Relaxed structures: amorphous C71H29 at 2.897 g/cm³

A learned potential made each cell by melting and quenching, and DFT then relaxed it at 0 K.

A cell of the glass, at a fixed density (C88H36), relaxed in r2SCAN+rVV10:
124
Lattice="8.5574 0 0 0 8.5574 0 0 0 8.5574" pbc="T T T"
C 2.199 1.111 0.102
H 7.545 2.747 0.247
C 7.317 8.03 0.231
C 1.196 8.526 0.194
H 5.509 6.354 0.269
C 3.625 7.167 0.439
C 5.119 7.345 0.424
H 0.025 3.816 0.545
H 6.411 5.046 0.519
H 3.431 6.123 0.464
H 5.839 1.452 0.611
H 8.236 1.304 0.652
C 0.84 5.736 0.784
C 3.801 4.341 1.005
H 2.866 4.857 1.153
C 0.583 4.379 1.27
H 0.744 2.289 1.418
H 4.64 2.472 1.427
H 1.538 3.883 1.353
C 2.697 1.661 1.461
H 6.346 3.653 1.496
C 6.26 4.718 1.514
C 3.66 2.907 1.621
C 0.513 6.751 1.627
C 1.308 7.968 1.561
H 7.258 2.433 1.658
C 2.87 7.742 1.673
C 7.029 7.945 1.716
C 5.504 7.722 1.797
C 3.494 0.485 1.865
C 4.916 5.013 2.053
C 4.798 0.438 2.162
C 1.363 1.828 2.168
C 7.791 6.727 2.327
C 7.24 5.294 2.45
C 0.735 0.488 2.493
C 7.699 0.549 2.575
C 8.458 4.455 2.61
C 4.869 6.559 2.576
C 7.371 2.122 2.683
H 2.846 5.891 2.711
C 3.382 6.828 2.757
C 3.648 3.17 3.112
H 2.114 4.643 3.179
C 4.754 4.146 3.292
H 0.526 5.049 3.275
H 1.443 6.673 3.301
C 5.194 1.212 3.366
C 6.125 2.376 3.447
C 1.246 2.675 3.402
C 8.369 3.145 3.379
H 6.726 5.265 3.392
C 2.306 3.699 3.671
C 8.01 7.115 3.757
C 1.046 0.146 3.903
H 3.099 1.285 3.859
C 3.957 1.923 3.898
C 7.385 8.475 3.903
C 5.13 7.073 4.031
C 0.933 7.261 4.043
H 1.985 0.509 4.229
C 3.632 7.303 4.171
H 3.452 8.35 4.242
C 5.864 8.488 4.212
H 1.359 2.046 4.261
H 7.591 6.383 4.379
H 7.537 4.523 4.73
C 4.75 4.739 4.71
C 8.406 0.56 4.765
H 8.29 1.609 4.807
C 7.768 3.472 4.781
C 6.429 2.754 4.878
H 6.54 5.78 5.05
C 5.503 6.018 5.016
C 2.391 4.027 5.184
C 4.164 2.389 5.269
C 2.997 6.553 5.292
C 5.226 3.514 5.399
C 3.39 5.058 5.398
C 1.51 6.878 5.361
C 5.733 0.295 5.632
H 3.108 0.35 5.596
C 0.628 5.779 5.696
C 6.275 1.644 5.906
C 2.948 2.852 5.982
C 1.171 4.5 5.964
C 4.834 1.383 6.075
C 0.067 3.48 6.112
C 1.847 1.881 6.156
C 8.469 8.538 6.157
C 2.348 0.563 6.319
H 5.383 3.697 6.441
C 8.042 6.164 6.351
C 5.202 6.576 6.39
C 7.538 7.445 6.358
C 1.313 8.001 6.383
C 0.615 2.187 6.576
C 6.096 7.763 6.62
C 3.701 6.712 6.671
C 3.356 5.231 6.991
C 8.236 1.106 7.143
C 7.68 3.968 7.119
H 5.528 5.825 7.07
C 6.843 1.705 7.24
C 7.421 5.244 7.185
C 1.892 4.941 7.355
C 4.385 1.51 7.47
C 3.644 2.931 7.464
C 3.168 0.594 7.63
C 3.15 7.643 7.733
C 1.629 7.458 7.75
C 6.997 2.998 7.907
H 5.17 4.49 7.877
H 1.82 4.065 7.985
C 4.117 4.304 7.985
H 6.85 5.673 7.967
C 5.723 1.112 8.143
H 2.833 2.798 8.13
C 1.378 6.044 8.135
C 5.966 8.215 8.088
H 1.606 1.926 8.258
H 6.044 3.329 8.253
C 8.393 0.507 8.506
H 7.714 7.071 8.489

A cell of the glass, at a fixed density (C88H36), relaxed in r2SCAN+rVV10:
124
Lattice="8.5574 0 0 0 8.5574 0 0 0 8.5574" pbc="T T T"
C 5.183 7.04 0.065
H 3.878 1.035 0.179
H 7.481 2.346 0.246
C 3.977 3.452 0.215
C 6.661 6.67 0.234
C 1.018 7.019 0.185
C 0.879 1.804 0.322
C 2.398 6.567 0.518
C 5.5 1.382 0.72
C 0.199 4.18 0.722
C 4.511 4.803 0.706
C 7.416 8.001 0.718
C 1.27 3.174 0.879
H 0.649 5.133 0.862
H 6.441 1.786 1.035
H 5.504 4.562 0.987
C 3.075 7.87 0.972
H 0.927 1.055 1.078
C 4.699 2.552 1.088
C 0.141 7.445 1.338
C 4.572 7.584 1.343
C 7.001 5.653 1.353
H 6.845 3.422 1.455
C 7.564 4.216 1.59
C 5.309 0.281 1.757
C 2.479 5.74 1.777
H 2.984 1.815 1.868
H 7.889 1.865 1.918
H 1.612 3.235 1.898
C 6.739 0.016 2.004
C 3.903 5.295 1.97
C 7.969 6.401 2.15
C 2.33 8.445 2.079
C 1.001 8.304 2.197
C 4.803 2.973 2.339
C 6.244 6.026 2.538
C 4.802 6.523 2.529
C 3.113 1.038 2.607
C 7.542 1.123 2.623
H 1.13 2.269 2.71
C 3.947 4.053 2.721
C 1.613 5.557 2.819
H 6.797 7.848 2.777
C 4.582 0.786 2.94
C 7.779 4.337 3.103
C 0.261 0.502 3.201
H 5.726 4.171 3.233
C 0.147 5.711 3.177
C 5.257 2.078 3.406
C 6.434 4.934 3.464
C 1.094 1.674 3.596
C 6.772 1.866 3.723
C 3.079 3.879 3.681
H 3.191 6.892 3.808
C 2.554 1.444 3.895
C 2.157 4.874 3.931
C 4.251 7.034 3.987
C 7.69 3.125 4.116
C 4.483 8.515 4.171
H 6.613 7.09 4.32
C 0.203 8.177 4.429
C 3.134 2.701 4.507
C 0.004 6.598 4.51
C 0.422 2.502 4.579
C 4.633 2.544 4.679
H 1.005 3.378 4.688
H 1.23 8.306 4.653
C 3.254 0.523 4.82
C 6.753 0.864 4.868
H 5.074 3.481 4.901
C 6.46 5.167 4.919
H 2.278 7.363 4.914
C 7.172 6.479 5.015
C 5.666 0.115 5.08
C 1.809 5.023 5.206
C 7.312 3.98 5.329
C 8.058 0.475 5.538
H 4.838 1.883 5.484
H 4.411 4.622 5.493
H 8.265 4.402 5.614
C 0.95 6.099 5.611
C 4.525 6.642 5.571
C 5.18 5.328 5.737
C 2.481 2.877 5.809
C 0.354 1.708 5.863
C 1.962 7.108 5.904
H 6.374 2.297 5.973
C 3.047 0.653 6.105
C 5.555 7.655 6.145
C 2.239 4.136 6.199
H 1.509 7.993 6.302
C 6.912 3.103 6.437
C 6.916 7.088 6.355
C 1.996 1.646 6.494
H 0.389 5.821 6.483
C 3.216 6.884 6.63
H 4.074 3.709 6.689
C 7.813 8.213 6.763
C 8.214 2.493 6.923
H 0.192 7.771 6.991
H 5.856 1.465 7.141
H 0.332 3.328 7.083
H 4.418 2.15 7.205
C 5.636 5.188 7.172
C 3.588 8.344 7.179
C 4.587 3.183 7.443
C 5.97 3.729 7.435
H 7.733 5.415 7.393
C 6.867 6.056 7.424
C 5.062 8.138 7.484
C 2.246 4.55 7.577
H 1.273 4.934 7.799
C 3.122 5.901 7.799
C 5.879 0.763 7.934
C 2.097 1.715 8.008
C 7.376 0.387 8.05
H 0.489 6.363 8.083
C 8.115 1.731 8.196
C 4.568 5.732 8.166
H 1.163 7.956 8.214
H 8.362 4.179 8.28
C 3.053 0.45 8.414
H 6.413 3.64 8.412
C 2.489 3.307 8.496

A cell of the glass, at a fixed density (C88H36), relaxed in r2SCAN+rVV10:
124
Lattice="8.5574 0 0 0 8.5574 0 0 0 8.5574" pbc="T T T"
C 1.785 3.672 0.041
C 5.436 3.465 0.066
H 0.013 5.589 0.108
C 5.928 6.177 0.149
H 6.904 5.709 0.179
C 8.407 2.161 0.309
C 6.208 7.658 0.281
H 7.29 7.742 0.252
C 1.37 2.249 0.389
H 5.072 1.493 0.509
C 0.987 5.906 0.533
C 4.209 4.204 0.602
C 7.847 3.482 0.758
H 3.632 2.054 0.901
H 3.183 7.398 0.939
C 0.944 8.34 1.004
C 5.057 5.49 1.131
H 0.053 0.359 1.224
C 6.419 3.519 1.188
C 1.398 4.6 1.186
C 0.609 7.008 1.328
C 3.283 8.341 1.441
C 5.758 8.333 1.488
H 6.511 1.486 1.645
H 4.421 6.242 1.566
H 7.133 6.831 1.716
C 4.502 0.277 1.779
C 1.867 1.949 1.762
C 2.011 0.423 1.889
C 3.27 2.32 1.874
C 3.591 3.782 1.936
C 0.209 4.033 1.856
H 2.88 5.743 2.021
H 6.582 0.116 2.063
C 5.846 4.597 2.056
C 6.367 2.394 2.175
C 2.461 4.767 2.213
C 8.072 6.747 2.222
C 4.234 1.399 2.735
C 0.934 2.724 2.719
C 8.162 5.3 2.696
H 1.946 6.836 2.705
H 5.532 7.259 2.674
C 4.725 3.939 2.876
H 4.222 5.837 2.979
C 5.193 2.478 3.079
C 6.765 4.964 3.133
C 8.462 1.732 3.167
C 7.323 2.539 3.219
C 1.682 0.21 3.36
C 0.24 0.453 3.376
C 8.052 7.688 3.491
H 6.487 0.536 3.643
C 1.936 4.747 3.678
C 1.821 7.317 3.661
C 4.443 5.144 3.767
C 5.581 7.216 3.77
C 0.489 5.36 3.918
C 1.588 3.297 3.969
C 7.139 3.772 3.986
C 3.94 0.636 4.061
H 5.506 2.299 4.086
C 5.879 5.771 4.058
C 6.73 8.146 4.121
H 3.641 2.871 4.195
C 0.507 6.855 4.26
C 2.549 0.997 4.373
C 4.246 7.698 4.42
C 3.116 5.396 4.518
C 2.698 2.528 4.555
C 2.883 6.93 4.612
H 6.359 3.624 4.731
H 4.502 1.164 4.811
C 8.264 4.358 4.793
H 8.556 2.287 4.914
C 0.548 3.199 5.071
C 6.406 5.743 5.356
H 4.799 4.425 5.496
H 3.172 4.986 5.506
C 6.94 0.009 5.586
H 5.566 1.532 5.609
H 7.196 2.208 5.741
C 0.553 7.237 5.69
C 2.321 0.529 5.759
C 4.669 7.504 5.815
H 5.15 2.83 5.891
C 7.598 5.105 5.883
C 6.543 1.404 6.025
C 2.621 2.829 6.045
H 1.849 5.207 6.026
C 2.006 7.622 5.954
H 3.338 0.546 6.172
C 8.261 8.333 6.175
C 1.182 2.982 6.349
C 4.83 3.748 6.321
C 5.623 6.452 6.262
C 5.931 7.871 6.407
C 0.041 6.071 6.506
H 3.91 7.531 6.543
C 1.863 1.685 6.616
C 3.511 3.556 6.881
C 1.243 5.315 6.894
C 7.141 4.278 7.039
C 8.554 0.283 7.385
C 0.908 3.966 7.437
C 5.727 4.285 7.365
H 8.096 6.482 7.372
C 6.382 1.295 7.55
H 4.44 1.924 7.543
C 5.292 5.733 7.475
C 2.147 7.505 7.463
H 4.219 5.801 7.57
C 5.742 8.468 7.701
H 3.137 7.796 7.79
H 4.676 0.058 7.859
C 8.076 3.989 7.938
C 1.897 6.137 7.947
C 2 1.307 8.006
C 7.777 1.3 8.037
C 1.266 0 8.103
C 3.178 3.887 8.137
C 5.287 2.073 8.195
H 2.856 5.734 8.226
H 3.04 1.138 8.253

A cell of the glass, at a fixed density (C89H36), relaxed in r2SCAN+rVV10:
125
Lattice="8.5886 0 0 0 8.5886 0 0 0 8.5886" pbc="T T T"
C 8.512 0.565 0.036
H 5.93 7.508 0.018
C 4.721 0.551 0.126
C 0.418 3.336 0.096
H 1.864 5.297 0.128
C 6.122 8.566 0.108
C 4.816 2.101 0.22
H 1.439 3.605 0.246
C 7.993 6.741 0.47
C 6.325 2.44 0.573
C 6.693 3.931 0.628
H 6.958 6.434 0.552
C 0.353 1.902 0.732
H 2.903 2.853 0.771
H 1.394 1.692 0.948
C 8.164 4.236 0.985
C 1.605 5.561 1.13
C 8.131 8.151 1.112
C 3.901 2.838 1.181
C 0.131 5.69 1.225
C 3.818 7.047 1.18
C 4.365 4.269 1.256
C 6.796 0.179 1.425
C 3.994 8.545 1.397
C 2.376 6.752 1.566
C 5.816 4.445 1.672
C 6.855 1.71 1.786
H 5.95 5.516 1.82
C 2.593 0.442 1.891
C 1.769 7.967 1.981
C 8.228 2.144 2.05
C 2.068 4.514 2.064
C 8.44 3.623 2.267
C 3.482 4.793 2.33
H 5.925 7.05 2.267
C 3.542 6.284 2.392
C 0.357 7.843 2.362
C 8.535 6.354 2.519
C 6.119 8.091 2.515
C 3.775 2.481 2.637
C 1.28 3.586 2.567
C 4.809 0.184 2.666
C 6.226 3.782 2.949
C 2.631 1.514 2.978
C 4.861 1.656 3.047
C 6.159 2.247 2.993
C 7.614 4.28 3.328
C 0.143 1.625 3.394
C 1.522 2.379 3.435
C 7.759 5.808 3.423
C 8.492 0.096 3.509
C 3.891 3.909 3.486
C 3.643 6.848 3.706
C 7.009 8.171 3.707
H 5.372 5.392 3.758
C 5.287 4.327 3.888
C 4.108 8.251 3.878
C 3.063 0.672 4.149
H 4.626 1.664 4.093
H 2.676 6.709 4.134
H 4.317 6.233 4.256
C 6.539 1.849 4.41
H 1.15 6.353 4.371
C 7.226 6.825 4.384
H 1.097 4.965 4.528
C 7.952 2.227 4.577
C 8.04 3.71 4.644
C 3.046 4.061 4.642
C 6.375 0.415 4.733
C 1.939 3.094 4.751
H 6.292 6.489 4.797
C 0.438 8.306 4.821
C 0.82 4.094 5.079
C 5.049 8.424 5.092
C 0.975 7.003 5.198
C 5.678 3.995 5.269
H 0.812 0.516 5.405
C 3.071 1.046 5.417
C 5.63 2.548 5.357
H 8.347 1.837 5.51
H 3.7 6.976 5.467
C 8.142 7.311 5.483
H 5.283 7.473 5.544
H 6.942 0.34 5.626
C 7.11 4.285 5.626
H 7.323 5.332 5.745
C 2.288 2.146 5.897
C 3.313 4.881 5.874
H 2.296 8.161 6.107
C 4.332 0.63 6.153
H 1.311 1.853 6.245
C 4.807 4.756 6.172
H 5.217 5.769 6.179
C 3.23 6.461 6.243
C 4.95 1.962 6.332
C 1.92 7.152 6.294
C 1.028 4.169 6.516
H 6.553 7.043 6.835
H 1.041 0.705 6.945
H 6.974 2.641 6.856
C 7.314 3.657 6.922
C 2.448 4.217 6.92
C 7.543 7.506 6.858
H 7.088 1.087 6.997
C 2.884 2.805 7.139
C 0.116 3.641 7.316
H 8.493 5.697 7.32
C 4.413 2.753 7.448
C 4.011 7.034 7.388
C 4.937 4.197 7.515
C 4.029 8.537 7.474
H 3.005 0.225 7.615
C 1.227 7.31 7.598
C 7.278 0.269 7.674
H 6.563 5.45 7.743
C 8.45 6.706 7.682
H 2.629 4.772 7.817
C 1.099 0.178 7.868
C 6.409 4.386 7.86
H 2.35 2.343 7.955
H 6.879 2.051 8.346
H 1.878 6.921 8.335
H 1.941 0.539 8.418
C 4.3 4.975 8.585
C 4.167 6.331 8.555

A cell of the glass, at a fixed density (C88H36), relaxed in r2SCAN+rVV10:
124
Lattice="8.5574 0 0 0 8.5574 0 0 0 8.5574" pbc="T T T"
C 3.981 4.9 0.088
H 5.142 7.199 0.118
C 4.29 0.562 0.204
C 5.674 1.064 0.231
C 5.816 2.577 0.21
C 4.152 7.659 0.232
H 0.086 4.402 0.375
C 1.299 6.284 0.389
C 7.598 4.282 0.53
C 8.402 6.939 0.504
C 7.22 2.871 0.581
C 3.599 3.395 0.588
C 0.12 8.484 0.641
C 1.634 8.503 0.725
H 1.277 5.281 0.796
H 3.721 0.953 1.014
H 6.046 0.822 1.195
C 1.291 2.522 1.24
C 4.96 3.179 1.197
H 2.016 0.728 1.344
C 2.004 7.194 1.324
C 3.99 5.683 1.449
C 3.525 7.081 1.439
H 5.865 7.991 1.516
H 7.345 2.603 1.613
C 2.489 3.314 1.561
H 2.137 4.329 1.621
C 7.097 5.226 1.603
H 5.051 5.807 1.565
H 7.276 1.034 1.718
C 7.89 6.377 1.747
C 8.235 0.647 1.956
H 4.292 1.641 2.067
C 0.543 1.87 2.266
C 5.271 3.815 2.356
H 0.519 4.336 2.392
C 5.617 7.729 2.516
H 5.895 1.688 2.588
H 6.007 6.732 2.58
C 1.474 7.007 2.738
C 6.396 4.671 2.751
C 4.152 7.601 2.786
C 3.663 1.614 2.929
C 2.974 2.95 2.904
C 3.534 5.307 2.927
C 8.418 6.904 2.989
C 7.899 8.349 3.179
H 7.206 3.025 3.319
C 4.102 3.908 3.262
C 1.086 4.517 3.289
C 2.039 5.666 3.304
C 3.346 0.145 3.366
C 0.734 2.266 3.544
C 2.006 8.169 3.461
C 6.404 8.479 3.509
C 5.98 1.377 3.615
C 1.804 3.258 3.793
C 4.158 6.385 3.793
C 6.644 5.272 4.021
H 5.19 6.214 3.981
C 4.565 1.743 4.134
C 6.946 2.403 4.161
C 7.965 6.072 4.226
C 1.386 0.302 4.389
C 8.497 0.317 4.407
C 0.234 4.781 4.457
H 6.247 7.993 4.459
C 8.305 1.803 4.569
C 4.589 3.2 4.589
C 3.666 0.719 4.736
H 8.135 3.969 4.667
C 2.071 5.94 4.803
H 1.461 6.817 5.014
C 6.074 3.261 5.116
C 3.45 6.14 5.071
C 2.271 1.053 5.302
C 2.132 3.522 5.299
C 6.195 4.724 5.265
C 1.332 4.84 5.491
C 8.065 6.819 5.53
H 5.834 7.226 5.48
C 8.246 8.128 5.633
H 6.759 0.655 5.657
C 3.667 3.693 5.669
H 3.042 7.568 5.8
C 3.185 0.086 5.95
C 0.206 1.913 5.996
C 1.671 2.274 6.061
C 3.899 5.201 6.097
H 5.189 0.752 6.19
H 7.404 5.124 6.324
C 6.172 1.08 6.446
H 4.253 1.894 6.427
C 5.368 5.408 6.412
C 6.391 2.593 6.451
C 5.56 6.918 6.477
H 4.591 7.359 6.583
C 0.169 0.481 6.699
C 8.08 5.936 6.695
C 7.848 2.743 6.815
H 8.097 3.775 6.782
C 0.857 5.303 6.84
H 1.187 0.205 6.922
H 3.555 0.352 6.901
C 4.145 2.857 6.867
H 1.932 7.133 7.083
H 2.54 4.358 7.396
C 1.96 2.453 7.522
C 5.49 3.225 7.461
H 0.793 4.434 7.479
C 3.085 5.277 7.46
C 6.447 7.47 7.51
C 1.85 6.164 7.555
C 6.553 0.374 7.733
C 5.461 4.739 7.816
C 3.203 2.743 7.908
H 3.599 7.309 7.938
C 8.011 0.669 8.013
H 3.777 1.014 7.953
C 7.419 6.486 7.981
C 8.124 2.171 8.185
H 2.098 0.06 8.315
C 0.953 2.435 8.502
C 6.689 5.251 8.551

A cell of the glass, at a fixed density (C88H36), relaxed in r2SCAN+rVV10:
124
Lattice="8.5574 0 0 0 8.5574 0 0 0 8.5574" pbc="T T T"
C 7.219 1.266 0.11
C 3.105 3.05 0.078
H 8.412 4.396 0.093
C 6.457 4.625 0.127
C 0.004 7.547 0.139
H 3.616 7.727 0.131
H 1.049 5.539 0.158
C 1.956 6.133 0.177
C 2.575 1.711 0.341
H 4.623 6.197 0.323
C 7.597 3.741 0.399
C 1.141 1.867 0.55
H 0.663 0.908 0.677
H 1.95 8.094 0.664
C 4.969 0.377 0.816
C 5.908 1.472 0.792
C 4.08 3.853 0.841
C 5.908 7.727 0.819
H 5.625 2.482 0.853
C 5.254 6.469 1.147
H 3.08 1.34 1.205
C 6.301 5.451 1.336
H 7.253 5.946 1.511
C 7.063 1.062 1.577
H 4.52 3.184 1.573
C 2.445 6.029 1.587
C 8.263 7.555 1.595
H 4.369 0.402 1.71
C 0.705 2.726 1.704
C 8.034 3.434 1.696
H 2.375 4.117 1.741
C 3.249 4.754 1.739
H 1.764 0.309 1.765
H 0.561 5.095 1.762
C 6.981 8.181 1.827
H 4.615 6.585 1.984
H 7.505 1.691 2.287
C 1.151 5.754 2.371
C 2.885 7.2 2.428
C 6.2 4.575 2.513
C 2.448 8.469 2.457
C 0.396 6.984 2.585
C 1.391 2.903 2.817
C 7.401 3.864 2.765
H 6.659 7.924 2.815
H 5.146 0.231 2.917
H 0.269 0.9 2.953
C 2.643 2.257 2.967
C 3.713 2.986 3.107
C 3.764 4.472 3.094
H 4.634 2.456 3.204
H 6.092 1.981 3.273
H 5.423 6.574 3.34
C 5.22 4.508 3.401
C 2.664 0.89 3.528
C 1.352 5.168 3.745
H 7.202 6.043 3.652
C 3.356 6.687 3.666
C 0.904 3.761 3.931
C 4.96 8.511 3.94
C 0.177 1.046 4.014
C 2.88 5.328 4.01
C 4.725 7.048 4.029
C 7.961 3.555 4.079
C 0.566 7.293 4.064
H 1.634 7.534 4.127
C 6.366 1.784 4.309
C 3.82 0.72 4.432
C 1.585 1.154 4.526
C 7.801 2.118 4.502
C 6.131 0.41 4.624
C 8.306 8.334 4.567
C 7.476 5.795 4.673
C 0.456 5.99 4.71
H 3.427 2.711 4.816
H 1.366 3.42 4.84
C 5.576 4.108 4.783
C 7.11 4.419 5.008
C 7.069 8.103 5.106
H 3.456 0.078 5.177
C 4.044 1.945 5.233
C 5.415 2.602 5.19
H 2.59 7.539 5.283
C 3.224 5.019 5.394
C 5.144 6.541 5.355
H 2.898 4.011 5.562
C 4.728 5.109 5.585
C 6.677 6.754 5.555
C 1.832 1.621 5.763
C 8.053 2.073 5.919
C 0.938 5.826 6.122
C 2.893 7.296 6.293
C 4.389 7.332 6.339
C 7.49 4.267 6.449
C 2.443 5.883 6.352
C 0.661 1.841 6.498
C 3.154 1.789 6.488
C 5.804 2.501 6.595
C 0.391 4.564 6.644
H 4.933 4.955 6.616
H 1.234 8.493 6.641
H 0.479 6.645 6.674
C 7.193 2.834 6.792
H 5.661 1.452 6.891
H 8.004 0.17 6.979
C 6.737 6.503 7.042
C 3.495 3.023 7.216
C 2.075 8.185 7.235
C 5.017 8.033 7.264
C 4.89 3.283 7.372
C 1.13 3.731 7.37
C 6.839 5.243 7.397
C 2.973 0.796 7.683
C 2.473 3.991 7.725
C 2.784 5.426 7.72
C 0.6 2.432 7.844
H 3.844 5.591 7.83
C 6.347 7.684 7.855
C 7.593 8.537 7.951
C 7.72 2.544 8.119
C 4.117 0.032 8.247
H 8.235 6.587 8.313
C 5.161 4.02 8.439
C 1.507 7.529 8.448
